Relaxed surfaces of BePbP2 (I-42d)

Miller indices refer to the conventional cell with roughly a = 5.5 Å, c = 11.0 Å. A slab's termination, or an adsorbate's site, needn't be the most stable one. Unless it was free, the lattice is the bulk crystal's, which may come from another functional.

A (100) slab (8 Be, 16 P and 8 Pb atoms), relaxed in r2SCAN+rVV10 with the first 12 atoms held:
32
Lattice="5.4792 0 0 0 11.038 0 0 0 25.3784" pbc="T T F"
Pb 2.74 0 11.319
Pb 0 2.76 11.319
Be 2.74 5.519 11.319
Be 0 8.279 11.319
P 4.109 6.899 12.325
P 1.734 4.139 12.689
P 1.006 9.658 12.689
P 4.109 1.38 13.053
Be 0 0 14.059
Be 2.74 2.76 14.059
Pb 0 5.519 14.059
Pb 2.74 8.279 14.059
P 3.676 0.75 7.682
P 2.096 10.395 7.696
Pb 5.455 5.624 8.285
Pb 3.122 7.986 8.52
Be 0.048 10.978 8.567
Be 2.966 2.444 8.848
P 1.303 1.402 9.595
P 3.767 4.157 9.839
P 4.575 9.637 9.988
P 1.329 6.911 10.232
P 1.411 1.392 15.147
P 3.644 4.118 15.391
P 4.452 9.676 15.539
P 1.437 6.921 15.783
Be 5.253 7.963 16.53
Be 2.691 5.459 16.812
Pb 5.097 2.467 16.858
Pb 2.764 0.105 17.094
P 0.643 4.876 17.682
P 4.543 6.269 17.697

A (112) slab (16 Be, 32 P and 16 Pb atoms), relaxed in r2SCAN+rVV10 with the first 24 atoms held:
64
Lattice="7.7487 0 0 0 13.4863 0 0 0 27.1041" pbc="T T F"
Be 1.937 1.081 11.384
Pb 5.812 1.081 11.384
Be 0 4.452 11.384
Pb 3.874 4.452 11.384
Be 1.937 7.824 11.384
Pb 5.812 7.824 11.384
Be 0 11.195 11.384
Pb 3.874 11.195 11.384
P 2.194 0.917 13.552
P 7.492 4.288 13.552
P 2.194 7.66 13.552
P 7.492 11.031 13.552
P 5.554 1.212 13.973
P 4.132 4.584 13.973
P 5.554 7.955 13.973
P 4.132 11.327 13.973
Pb 1.937 3.307 14.555
Be 5.812 3.307 14.555
Pb 0 6.678 14.555
Be 3.874 6.678 14.555
Pb 1.937 10.05 14.555
Be 5.812 10.05 14.555
Pb 0 13.421 14.555
Be 3.874 13.421 14.555
P 2.186 3.941 7.073
P 7.358 7.507 7.056
P 4.337 11.571 7.052
Be 4.008 9.747 7.71
Pb 1.982 12.807 7.918
Pb 0.002 2.522 7.96
Be 5.706 6.646 7.966
Be 3.902 3.362 8.079
Pb 7.568 9.913 8.13
Pb 1.543 6.144 8.153
P 5.751 4.546 8.317
P 3.813 7.802 8.303
P 4.019 1.224 8.375
Be 5.053 12.791 8.566
P 3.623 8.635 10.344
P 6.05 12.203 10.343
P 3.615 1.945 10.394
P 6.056 5.27 10.363
P 0.259 2.385 10.705
P 0.242 9.133 10.716
P 1.707 12.467 10.672
P 1.643 5.776 10.794
P 5.966 3.147 16.744
P 3.945 13.18 16.682
P 3.694 6.557 16.803
P 5.661 9.912 16.761
P 1.84 10.39 17.117
Be 2.065 12.471 17.146
P 0.295 0.139 17.167
Be 0.04 2.254 17.226
P 2.002 3.154 17.198
P 7.496 6.722 17.15
Be 1.734 6.564 17.508
Be 7.667 9.958 17.452
Pb 4.129 1.836 18.209
P 2.743 4.961 18.224
P 6.648 8.416 18.218
Pb 5.888 12.264 18.265
Pb 5.682 5.126 18.464
Pb 3.718 8.858 18.467

A (116) slab (14 Be, 28 P and 14 Pb atoms), relaxed in r2SCAN+rVV10 with the first 24 atoms held:
56
Lattice="7.7487 0 0 0 12.8669 0 0 0 24.9168" pbc="T T F"
Be 0 4.735 10.534
Pb 3.874 4.735 10.534
Be 1.937 11.168 10.534
Pb 5.812 11.168 10.534
P 5.554 0.875 10.839
P 4.132 7.309 10.839
P 2.194 0.411 11.059
P 7.492 6.844 11.059
Pb 0 1.235 12.196
Be 3.874 1.235 12.196
Pb 1.937 7.668 12.196
Be 5.812 7.668 12.196
P 0.257 3.809 12.501
P 1.68 10.242 12.501
P 3.617 3.344 12.721
P 6.069 9.778 12.721
Be 1.937 4.168 13.857
Pb 5.812 4.168 13.857
Be 0 10.602 13.857
Pb 3.874 10.602 13.857
P 4.132 0.309 14.163
P 5.554 6.742 14.163
P 2.194 6.278 14.383
P 7.492 12.711 14.383
Pb 5.23 5.173 6.85
Pb 4.456 11.607 6.85
P 4.382 1.492 7.142
P 5.304 7.925 7.142
P 6.492 0.896 7.159
P 3.194 7.33 7.159
Be 2.49 5.677 8.088
Be 7.196 12.111 8.088
Pb 1.968 1.48 8.592
Pb 7.718 7.913 8.592
Be 5.657 1.932 8.97
Be 4.029 8.365 8.97
P 1.663 4.212 9.195
P 0.274 10.645 9.195
P 6.04 4.041 9.271
P 3.646 10.474 9.271
Be 5.796 0.683 15.46
Pb 1.911 0.82 15.535
Be 3.89 7.116 15.46
Pb 0.026 7.253 15.535
P 1.749 3.408 15.919
P 0.188 9.842 15.919
P 5.89 2.705 16.049
P 3.796 9.138 16.049
Be 7.557 3.81 16.657
Be 2.129 10.244 16.657
P 4.827 5.828 16.995
P 4.859 12.261 16.995
P 6.863 5.703 17.488
P 2.823 12.137 17.488
Pb 3.859 3.405 17.709
Pb 5.827 9.838 17.709

A (105) slab (20 Be, 40 P and 20 Pb atoms), relaxed in r2SCAN+rVV10 with the first 30 atoms held:
80
Lattice="5.4792 0 0 0 29.536 0 0 0 24.6583" pbc="T T F"
Pb 0 7.697 10.537
Pb 2.74 22.465 10.537
P 1.37 3.708 10.657
P 4.109 18.476 10.657
Be 2.74 13.811 11.049
Be 0 28.579 11.049
P 3.746 9.484 11.305
P 1.006 24.252 11.305
Be 2.74 5.156 11.561
Be 0 19.924 11.561
P 4.109 0.492 11.953
P 1.37 15.26 11.953
Pb 0 11.27 12.073
Pb 2.74 26.038 12.073
P 1.734 6.943 12.329
P 4.473 21.711 12.329
Pb 0 2.615 12.585
Pb 2.74 17.383 12.585
P 4.109 13.393 12.705
P 1.37 28.161 12.705
Be 2.74 8.729 13.097
Be 0 23.497 13.097
P 3.746 4.401 13.353
P 1.006 19.169 13.353
Be 2.74 0.074 13.609
Be 0 14.842 13.609
P 1.37 10.177 14.001
P 4.109 24.945 14.001
Pb 0 6.188 14.121
Pb 2.74 20.956 14.121
Pb 3.327 4.802 7.237
P 0.106 3.167 7.334
P 3.631 2.019 7.541
Pb 0.502 22.156 7.49
P 2.156 24.516 7.775
Pb 0.428 12.95 7.988
P 1.517 17.339 8.042
Pb 2.815 27.363 7.999
Be 0.027 1.195 8.122
P 4.711 10.528 8.414
Be 2.781 15.84 8.418
P 0.897 9.31 8.635
P 3.976 23.763 8.648
P 1.001 29.255 9.208
Be 5.427 4.138 9.25
P 3.914 14.405 9.269
Be 2.409 18.775 9.355
Be 2.782 10.327 9.568
P 1.21 20.539 9.716
P 3.975 5.578 9.793
Be 5.239 25.057 9.796
Pb 2.717 1.537 10.002
Pb 0.05 16.373 9.978
P 1.727 12.127 10.229
P 4.354 26.925 10.203
P 4.466 16.527 14.43
P 1.615 1.728 14.455
Pb 2.79 12.28 14.68
Pb 5.456 27.116 14.656
Be 2.499 3.596 14.863
P 3.949 8.114 14.943
P 1.236 23.075 14.865
Be 0.043 18.326 15.09
Be 5.148 9.878 15.303
P 1.174 14.248 15.389
Be 2.687 24.515 15.408
P 3.741 28.934 15.45
P 1.236 4.89 16.01
P 3.637 19.343 16.023
Be 0.041 12.813 16.24
P 1.972 18.125 16.244
Be 2.766 27.458 16.536
P 4.256 11.314 16.616
Pb 0.075 1.29 16.659
Pb 3.168 15.703 16.671
P 4.895 4.137 16.884
P 0.891 26.634 17.118
Pb 3.241 6.497 17.169
P 2.846 25.486 17.324
Pb 0.587 23.851 17.421

A (001) slab (6 Be, 12 P and 6 Pb atoms), relaxed in r2SCAN+rVV10:
24
Lattice="5.4792 0 0 0 5.4792 0 0 0 30.977" pbc="T T F"
P 5.007 1.372 7.808
Pb 2.062 0.145 7.975
Be 0.064 2.754 9.127
P 3.922 1.458 9.797
P 1.447 3.948 9.993
Be 2.704 2.804 11.324
Pb 5.386 5.468 11.4
P 1.729 1.376 12.689
P 3.734 4.026 12.78
Pb 0.021 2.714 14.144
Be 2.734 5.463 14.084
P 4.109 0.958 15.489
P 1.37 4.494 15.489
Pb 2.719 2.714 16.833
Be 0.006 5.463 16.893
P 4.485 4.026 18.197
P 1.011 1.376 18.288
Pb 2.833 5.468 19.577
Be 0.035 2.804 19.653
P 1.292 3.948 20.984
P 4.297 1.458 21.18
Be 2.676 2.754 21.85
Pb 0.677 0.145 23.002
P 3.212 1.372 23.169

A (116) slab (14 Be, 28 P and 14 Pb atoms), relaxed in r2SCAN+rVV10 with the first 22 atoms held:
56
Lattice="7.7487 0 0 0 12.8669 0 0 0 26.0529" pbc="T T F"
Pb 0 2.367 11.67
Be 3.874 2.367 11.67
Pb 1.937 8.801 11.67
Be 5.812 8.801 11.67
P 0.257 4.941 11.975
P 1.68 11.375 11.975
P 3.617 4.477 12.196
P 6.069 10.91 12.196
Be 1.937 5.301 13.332
Pb 5.812 5.301 13.332
Be 0 11.734 13.332
Pb 3.874 11.734 13.332
P 4.132 1.442 13.637
P 5.554 7.875 13.637
P 7.492 0.977 13.857
P 2.194 7.41 13.857
Pb 1.937 1.801 14.993
Be 5.812 1.801 14.993
Pb 0 8.234 14.993
Be 3.874 8.234 14.993
P 1.68 4.375 15.299
P 0.257 10.809 15.299
P 7.727 1.013 7.373
Pb 2.403 2.147 7.9
Pb 0.817 9.635 8.184
P 6.904 4.651 8.51
Be 6.729 2.469 8.554
P 3.439 11.676 8.58
P 1.209 4.591 8.727
P 0.12 12.21 8.782
Be 3.821 9.825 9.223
Pb 3.874 5.513 9.685
Pb 5.599 12.275 10.014
Be 0.04 5.957 10.106
Be 1.912 12.355 10.077
P 5.551 2.045 10.274
P 7.531 8.129 10.306
P 4.141 8.203 10.365
P 2.211 1.577 10.549
P 5.863 3.883 15.548
P 3.603 10.374 15.601
Be 7.611 4.809 16.275
Be 1.846 11.168 16.662
Pb 5.865 11.221 16.729
P 5.923 1.01 17.046
P 4.101 7.391 17.037
P 7.607 6.756 17.144
P 2.031 0.439 17.262
Be 3.964 0.997 17.446
P 1.828 4.297 17.456
Pb 4.649 4.801 17.75
Be 5.953 7.901 17.795
P 1.167 9.894 18.391
Pb 0.327 2.096 18.583
P 6.875 9.688 18.656
Pb 2.004 7.215 18.79

A (100) slab (8 Be, 16 P and 8 Pb atoms), relaxed in r2SCAN+rVV10:
32
Lattice="5.4792 0 0 0 11.038 0 0 0 26.1059" pbc="T T F"
P 2.286 2.056 7.287
P 3.607 3.727 7.602
Pb 3.223 10.836 8.719
Pb 0.194 2.608 8.923
Be 3.046 5.079 9.155
Be 5.094 8.606 9.479
P 4.038 6.869 9.859
P 1.066 9.873 10.18
P 1.691 4.153 10.421
P 4.128 1.34 10.683
Pb 2.621 8.334 11.645
Be 0.013 0.036 11.693
Be 2.797 2.741 11.692
Pb 5.42 5.524 11.724
P 1.414 1.393 12.697
P 4.5 9.63 12.996
P 3.719 4.111 13.11
P 1.326 6.912 13.409
Pb 2.799 0.005 14.381
Be 2.726 5.555 14.413
Be 5.422 8.26 14.414
Pb 0.118 2.815 14.461
P 4.091 6.859 15.423
P 1.048 9.672 15.685
P 1.674 4.354 15.926
P 4.18 1.35 16.247
Be 3.125 3.087 16.627
Be 5.173 10.598 16.951
Pb 2.546 8.127 17.182
Pb 4.996 5.317 17.387
P 4.611 9.246 18.504
P 0.454 7.575 18.818

A (112) slab (24 Be, 48 P and 24 Pb atoms), relaxed in r2SCAN+rVV10 with the first 28 atoms held:
96
Lattice="7.7487 0 0 0 13.4863 0 0 0 33.4461" pbc="T T F"
P 5.554 1.212 13.973
P 4.132 4.584 13.973
P 5.554 7.955 13.973
P 4.132 11.327 13.973
Pb 1.937 3.307 14.555
Be 5.812 3.307 14.555
Pb 0 6.678 14.555
Be 3.874 6.678 14.555
Pb 1.937 10.05 14.555
Be 5.812 10.05 14.555
Pb 0 13.421 14.555
Be 3.874 13.421 14.555
P 6.069 3.143 16.723
P 3.617 6.514 16.723
P 6.069 9.886 16.723
P 3.617 13.257 16.723
P 0.257 0.067 17.144
P 1.68 3.438 17.144
P 0.257 6.81 17.144
P 1.68 10.181 17.144
Be 0 2.161 17.726
Pb 3.874 2.161 17.726
Be 1.937 5.533 17.726
Pb 5.812 5.533 17.726
Be 0 8.904 17.726
Pb 3.874 8.904 17.726
Be 1.937 12.276 17.726
Pb 5.812 12.276 17.726
P 7.292 7.554 7.038
P 2.221 4.013 7.092
P 4.526 11.581 7.122
Be 4.078 9.781 7.779
Pb 0.026 2.586 7.9
Pb 2.097 12.83 7.857
Be 5.666 6.683 7.986
Be 3.936 3.412 8.094
Pb 1.515 6.232 8.126
Pb 7.535 9.997 8.051
P 5.772 4.59 8.379
P 3.801 7.852 8.384
P 4.046 1.288 8.471
Be 5.131 12.886 8.621
P 6.087 12.278 10.407
P 3.693 1.9 10.536
P 5.986 5.174 10.475
P 3.713 8.592 10.474
P 0.4 2.404 10.635
P 0.327 9.214 10.631
P 1.698 12.47 10.588
P 1.493 5.855 10.772
Pb 3.851 11.247 11.328
Be 1.904 0.998 11.393
Be 0.033 4.371 11.425
Pb 3.647 4.492 11.369
Pb 6.032 7.787 11.362
Be 1.878 7.862 11.429
Be 0.058 11.228 11.369
Pb 6.031 1.178 11.45
P 2.189 0.912 13.549
P 7.5 11.045 13.532
P 7.49 4.287 13.564
P 2.195 7.673 13.562
P 7.502 1.981 19.912
P 2.188 5.336 19.911
P 7.509 8.735 19.927
P 2.178 12.125 19.914
P 4.186 2.344 20.282
P 5.572 5.725 20.301
P 4.159 9.04 20.326
P 5.445 12.414 20.29
Be 5.789 0.988 20.847
Pb 7.652 11.18 20.804
Pb 2.006 1.064 20.867
Be 3.944 4.426 20.881
Pb 7.705 4.383 20.936
Pb 1.998 7.735 20.904
Be 3.81 11.089 20.917
Be 5.831 7.784 20.976
P 3.975 4.201 23.026
P 5.691 0.913 23.066
P 5.977 7.594 23.146
P 3.623 11.045 23.151
P 1.88 1.37 23.431
P 7.425 11.158 23.405
Be 2.102 3.453 23.469
P 0.313 4.592 23.522
Be 0.065 6.714 23.59
P 2.027 7.604 23.553
Be 7.702 0.92 23.731
Be 1.654 10.987 23.81
P 6.664 12.876 24.504
Pb 5.891 3.224 24.609
Pb 4.132 6.289 24.615
P 2.71 9.437 24.581
Pb 5.655 9.608 24.815
Pb 3.754 13.326 24.799

A (100) slab (12 Be, 24 P and 12 Pb atoms), relaxed in r2SCAN+rVV10 with the first 18 atoms held:
48
Lattice="5.4792 0 0 0 11.038 0 0 0 30.8576" pbc="T T F"
P 1.734 4.139 12.689
P 1.006 9.658 12.689
P 4.109 1.38 13.053
Be 0 0 14.059
Be 2.74 2.76 14.059
Pb 0 5.519 14.059
Pb 2.74 8.279 14.059
P 1.37 1.38 15.065
P 3.746 4.139 15.429
P 4.473 9.658 15.429
P 1.37 6.899 15.793
Pb 2.74 0 16.799
Pb 0 2.76 16.799
Be 2.74 5.519 16.799
Be 0 8.279 16.799
P 4.109 6.899 17.805
P 1.734 4.139 18.168
P 1.006 9.658 18.168
P 2.111 10.362 7.73
P 3.69 0.708 7.775
Pb 5.438 5.607 8.228
Pb 3.139 7.95 8.496
Be 0.084 10.954 8.64
Be 2.932 2.401 8.89
P 1.279 1.401 9.7
P 3.735 4.165 9.792
P 4.627 9.532 10.005
P 1.319 6.879 10.183
Be 2.685 5.498 11.235
Pb 5.404 2.847 11.348
Pb 2.806 10.946 11.315
Be 0.083 8.203 11.378
P 4.096 6.86 12.3
P 4.123 1.341 18.557
Be 2.657 2.684 19.479
Pb 5.413 5.427 19.542
Pb 2.815 8.366 19.509
Be 0.054 11.017 19.623
P 1.421 1.36 20.674
P 3.591 4.013 20.853
P 4.483 9.684 21.066
P 1.461 6.92 21.158
Be 5.287 7.92 21.968
Be 2.656 5.435 22.218
Pb 5.079 2.431 22.361
Pb 2.781 0.088 22.629
P 0.628 4.843 23.128
P 4.529 6.227 23.083

A (105) slab (32 Be, 64 P and 32 Pb atoms), relaxed in r2SCAN+rVV10 with the first 50 atoms held:
128
Lattice="5.4792 0 0 0 29.536 0 0 0 30.8012" pbc="T T F"
P 1.734 6.943 12.329
P 4.473 21.711 12.329
Pb 0 2.615 12.585
Pb 2.74 17.383 12.585
P 4.109 13.393 12.705
P 1.37 28.161 12.705
Be 2.74 8.729 13.097
Be 0 23.497 13.097
P 3.746 4.401 13.353
P 1.006 19.169 13.353
Be 2.74 0.074 13.609
Be 0 14.842 13.609
P 1.37 10.177 14.001
P 4.109 24.945 14.001
Pb 0 6.188 14.121
Pb 2.74 20.956 14.121
P 1.734 1.86 14.377
P 4.473 16.628 14.377
Pb 2.74 12.301 14.633
Pb 0 27.069 14.633
P 4.109 8.311 14.753
P 1.37 23.079 14.753
Be 2.74 3.647 15.145
Be 0 18.415 15.145
P 1.006 14.087 15.401
P 3.746 28.855 15.401
Be 0 9.76 15.657
Be 2.74 24.528 15.657
P 1.37 5.095 16.048
P 4.109 19.863 16.048
Pb 0 1.105 16.168
Pb 2.74 15.873 16.168
P 4.473 11.546 16.424
P 1.734 26.314 16.424
Pb 2.74 7.219 16.68
Pb 0 21.987 16.68
P 4.109 3.229 16.8
P 1.37 17.997 16.8
Be 0 13.332 17.192
Be 2.74 28.1 17.192
P 1.006 9.005 17.448
P 3.746 23.773 17.448
Be 0 4.678 17.704
Be 2.74 19.446 17.704
P 1.37 0.013 18.096
P 4.109 14.781 18.096
Pb 2.74 10.791 18.216
Pb 0 25.559 18.216
P 4.473 6.464 18.472
P 1.734 21.232 18.472
Pb 3.424 4.777 7.223
P 0.21 3.161 7.402
Pb 0.438 22.231 7.504
P 3.708 2.028 7.555
P 2.097 24.552 7.87
Pb 0.423 12.96 7.967
P 1.503 17.336 8.013
Pb 2.846 27.355 7.968
Be 0.099 1.176 8.104
P 4.695 10.53 8.41
Be 2.769 15.844 8.417
P 0.886 9.321 8.63
P 3.901 23.749 8.744
P 1.04 29.237 9.201
Be 0.091 4.078 9.344
P 3.928 14.433 9.27
Be 2.378 18.789 9.309
Be 2.794 10.318 9.592
P 1.175 20.539 9.671
P 4.03 5.453 9.813
Be 5.274 25.022 9.791
Pb 2.774 1.492 9.997
Pb 0.025 16.436 9.971
P 1.777 12.16 10.189
P 4.398 26.917 10.164
Pb 5.439 7.616 10.44
P 4.055 18.535 10.636
Pb 2.694 22.389 10.612
P 1.506 3.649 10.778
Be 0.01 28.582 11.028
Be 2.787 13.843 11.063
P 3.715 9.418 11.321
P 1.003 24.25 11.355
Be 5.47 19.97 11.506
Be 2.779 5.172 11.59
P 1.369 15.285 11.925
P 4.149 0.478 11.958
Pb 0.036 11.284 11.981
Pb 2.76 26.061 12.022
Pb 2.775 2.123 18.82
P 1.409 12.929 18.843
Pb 0.021 16.882 18.779
P 4.109 27.657 18.876
Be 0.039 8.234 19.211
Be 2.73 22.972 19.295
P 3.743 18.693 19.446
P 0.976 3.988 19.48
Be 0.047 29.099 19.738
Be 2.75 14.36 19.773
P 4.246 9.758 20.023
Pb 5.433 20.553 20.189
P 1.316 24.407 20.166
Pb 2.699 5.79 20.361
P 4.516 1.246 20.612
P 1.659 16.026 20.638
Pb 0.034 11.914 20.805
Pb 2.765 26.507 20.83
P 1.29 7.954 20.988
Be 2.535 17.921 21.01
P 3.914 22.403 21.13
Be 0.054 3.088 21.21
Be 2.831 9.328 21.457
Be 5.118 24.154 21.492
P 1.189 28.51 21.531
P 3.779 13.705 21.601
P 1.162 19.193 22.057
P 3.626 4.086 22.171
P 1.955 2.876 22.391
Be 0.029 27.098 22.384
Be 2.838 12.231 22.697
Pb 3.163 0.446 22.835
Pb 0.107 15.588 22.834
P 4.243 25.607 22.788
P 4.837 18.391 22.931
P 0.969 11.379 23.246
Pb 3.178 20.712 23.297
P 2.95 10.246 23.399
Pb 0.685 8.63 23.578

A (100) slab (12 Be, 24 P and 12 Pb atoms), relaxed in r2SCAN+rVV10 with the first 18 atoms held:
48
Lattice="5.4792 0 0 0 11.038 0 0 0 31.5851" pbc="T T F"
P 3.746 4.139 13.053
P 4.473 9.658 13.053
P 1.37 6.899 13.417
Pb 2.74 0 14.423
Pb 0 2.76 14.423
Be 2.74 5.519 14.423
Be 0 8.279 14.423
P 4.109 6.899 15.429
P 1.734 4.139 15.793
P 1.006 9.658 15.793
P 4.109 1.38 16.156
Be 0 0 17.162
Be 2.74 2.76 17.162
Pb 0 5.519 17.162
Pb 2.74 8.279 17.162
P 1.37 1.38 18.168
P 3.746 4.139 18.532
P 4.473 9.658 18.532
P 2.288 2.034 7.28
P 3.611 3.707 7.588
Pb 3.212 10.821 8.735
Pb 0.189 2.577 8.912
Be 3.062 5.062 9.142
Be 5.094 8.602 9.47
P 4.059 6.857 9.857
P 1.063 9.853 10.207
P 1.695 4.131 10.389
P 4.126 1.332 10.684
Be 0.01 0.035 11.709
Be 2.786 2.733 11.687
Pb 5.468 5.525 11.703
Pb 2.66 8.334 11.655
P 1.398 1.382 12.703
P 1.342 6.901 18.882
Pb 2.751 0.006 19.882
Pb 0.08 2.815 19.93
Be 2.73 5.554 19.876
Be 5.433 8.252 19.899
P 4.093 6.851 20.901
P 1.044 9.65 21.196
P 1.676 4.334 21.378
P 4.16 1.338 21.728
Be 3.125 3.083 22.115
Be 5.157 10.581 22.443
Pb 2.55 8.096 22.673
Pb 5.007 5.302 22.85
P 4.607 9.226 23.997
P 0.452 7.553 24.305

A (116) slab (22 Be, 44 P and 22 Pb atoms), relaxed in r2SCAN+rVV10 with the first 32 atoms held:
88
Lattice="7.7487 0 0 0 12.8669 0 0 0 32.7003" pbc="T T F"
Be 1.937 5.301 13.332
Pb 5.812 5.301 13.332
Be 0 11.734 13.332
Pb 3.874 11.734 13.332
P 4.132 1.442 13.637
P 5.554 7.875 13.637
P 7.492 0.977 13.857
P 2.194 7.41 13.857
Pb 1.937 1.801 14.993
Be 5.812 1.801 14.993
Pb 0 8.234 14.993
Be 3.874 8.234 14.993
P 1.68 4.375 15.299
P 0.257 10.809 15.299
P 6.069 3.91 15.519
P 3.617 10.344 15.519
Be 0 4.735 16.655
Pb 3.874 4.735 16.655
Be 1.937 11.168 16.655
Pb 5.812 11.168 16.655
P 5.554 0.875 16.96
P 4.132 7.309 16.96
P 2.194 0.411 17.181
P 7.492 6.844 17.181
Pb 0 1.235 18.317
Be 3.874 1.235 18.317
Pb 1.937 7.668 18.317
Be 5.812 7.668 18.317
P 0.257 3.809 18.622
P 1.68 10.242 18.622
P 3.617 3.344 18.843
P 6.069 9.778 18.843
P 7.721 1.015 7.375
Pb 2.382 2.185 7.887
Pb 0.852 9.671 8.177
P 6.834 4.621 8.533
Be 6.706 2.447 8.563
P 3.455 11.695 8.592
P 1.138 4.615 8.709
P 0.132 12.226 8.797
Be 3.834 9.846 9.233
Pb 3.893 5.58 9.607
Pb 5.62 12.285 10.044
Be 0.045 5.934 10.13
Be 1.923 12.365 10.095
P 5.587 2.053 10.321
P 7.542 8.111 10.281
P 4.136 8.223 10.375
P 2.267 1.591 10.539
Be 5.873 8.764 11.637
Pb 0.084 2.366 11.674
Be 3.877 2.451 11.694
Pb 1.905 8.773 11.685
P 0.26 4.968 12.021
P 1.677 11.365 11.99
P 3.63 4.56 12.109
P 6.052 10.876 12.202
Be 1.995 4.253 19.937
Be 7.733 10.612 19.907
Pb 5.785 4.167 20.045
Pb 3.869 10.558 20.019
P 4.133 0.264 20.275
P 5.57 6.758 20.299
P 2.259 6.32 20.524
P 7.42 12.681 20.454
Pb 1.884 0.625 21.524
Be 5.79 0.662 21.629
Pb 0.041 7.129 21.616
Be 3.931 7.11 21.724
P 0.265 9.719 21.837
P 1.621 3.183 21.857
P 5.818 2.732 22.227
P 3.632 9.238 22.286
Be 7.592 3.669 22.873
Be 1.833 10.052 23.256
Pb 5.914 10.11 23.347
P 7.628 5.62 23.744
P 4.125 6.234 23.729
P 5.928 12.752 23.683
P 2.025 12.19 23.832
P 1.823 3.149 24.014
Be 3.957 12.742 24.026
Pb 4.6 3.632 24.438
Be 5.987 6.758 24.442
P 1.204 8.768 24.985
Pb 0.362 0.974 25.193
P 6.91 8.559 25.249
Pb 1.992 6.102 25.431
